Relaxed structures from a DFT study of the aqueous cleavage of the Si-O bond of Si(OH)3-OZr(OH)3 (a cluster model of a silicate of Zr) by H3PO4; 3 further explicit waters

They can include metastable forms and fragments. Learned potentials proposed many of the starting structures.

The reactants' complex (15 H, 14 O, 1 P, 1 Si and 1 Zr atoms, singlet), relaxed in B3LYP-D4 in a continuum of water:
32
pbc="F F F"
O 1.227 1.179 -0.093
Zr 1.269 -0.296 1.686
O 3.204 0.09 1.796
O 1.084 -1.327 3.373
O 1.192 -1.769 0.317
Si 0.779 -2.451 -1.076
O -0.806 -2.819 -1.202
O 1.66 -3.823 -1.235
O 1.06 -1.409 -2.346
O -0.918 0.262 -3.041
P -1.766 0.731 -1.779
O -3.099 1.294 -2.453
O -1.117 1.91 -1.099
O -2.055 -0.461 -0.894
O 0.832 1.715 2.705
O -0.993 -0.162 1.504
O -1.432 2.535 1.534
H 1.774 0.926 -0.852
H 3.833 0.711 1.406
H 0.332 -1.77 3.79
H -1.402 -2.028 -1.136
H 1.541 -4.361 -2.033
H 1.923 -0.97 -2.399
H -0.157 -0.346 -2.818
H -3.64 0.622 -2.902
H -1.423 2.442 0.549
H 1.576 2.338 2.729
H 0.052 2.211 2.339
H -1.392 -0.356 0.604
H -1.382 0.709 1.74
H -2.111 3.188 1.759
H 0.355 1.487 -0.472

The products' complex (15 H, 14 O, 1 P, 1 Si and 1 Zr atoms, singlet), relaxed in B3LYP-D4 in a continuum of water:
32
pbc="F F F"
O 0.78 0.379 1.033
Zr -1.012 1.752 0.929
O -0.684 2.131 2.857
O -2.367 3.125 0.591
O -2.194 0.088 1.005
Si -0.212 -2.962 0.684
O 0.527 -2.216 1.957
O -1.688 -2.384 0.406
O -0.391 -4.566 0.9
O -0.155 -1.137 -2.267
P 1.26 -1.718 -1.738
O 0.833 -2.707 -0.557
O 1.948 -2.505 -2.792
O 1.959 -0.525 -1.137
O 0.698 3.204 0.353
O -0.834 1.336 -1.316
O 1.72 2.075 -1.857
H 0.712 -0.44 1.572
H -0.011 1.77 3.45
H -2.871 3.696 -0.001
H 0.145 -2.322 2.842
H -1.887 -1.415 0.627
H 0.393 -5.131 0.966
H -0.716 -1.777 -2.738
H -3.156 0.192 1.043
H 1.956 1.123 -1.719
H 1.242 2.91 -0.425
H 1.322 3.395 1.072
H -0.04 1.735 -1.746
H -0.784 0.39 -1.586
H 2.243 2.399 -2.605
H 1.262 0.104 0.198

An intermediate (15 H, 14 O, 1 P, 1 Si and 1 Zr atoms, singlet), relaxed in B3LYP-D4 in a continuum of water:
32
pbc="F F F"
O -0.169 0.7 2.463
Zr -0.333 1.811 0.468
O 1.701 1.852 0.658
O -0.889 3.514 1.242
O -0.259 -0.272 -0.288
Si 0.617 -1.861 -0.126
O 1.358 -3.412 0.027
O 1.042 -1.347 1.424
O -0.871 -2.573 -0.469
O 1.666 -1.421 -1.391
P 2.228 -0.237 -2.248
O 1.019 0.514 -2.919
O 2.95 0.756 -1.271
O 3.163 -0.742 -3.282
O -2.478 1.165 0.627
O -0.302 2.22 -1.525
O -3.069 -1.389 0.658
H -1.011 0.462 2.883
H 2.168 1.707 1.493
H -1.495 4.156 1.628
H 2.318 -3.416 -0.081
H 1.543 -2.004 1.929
H -0.834 -3.539 -0.53
H 2.428 1.179 -0.487
H 0.5 1.203 -2.365
H -2.318 -1.865 0.224
H -3.096 1.651 1.196
H -2.739 0.189 0.643
H -0.864 -0.33 -1.043
H -0.417 3.1 -1.912
H -3.853 -1.607 0.132
H 0.297 -0.162 2.241
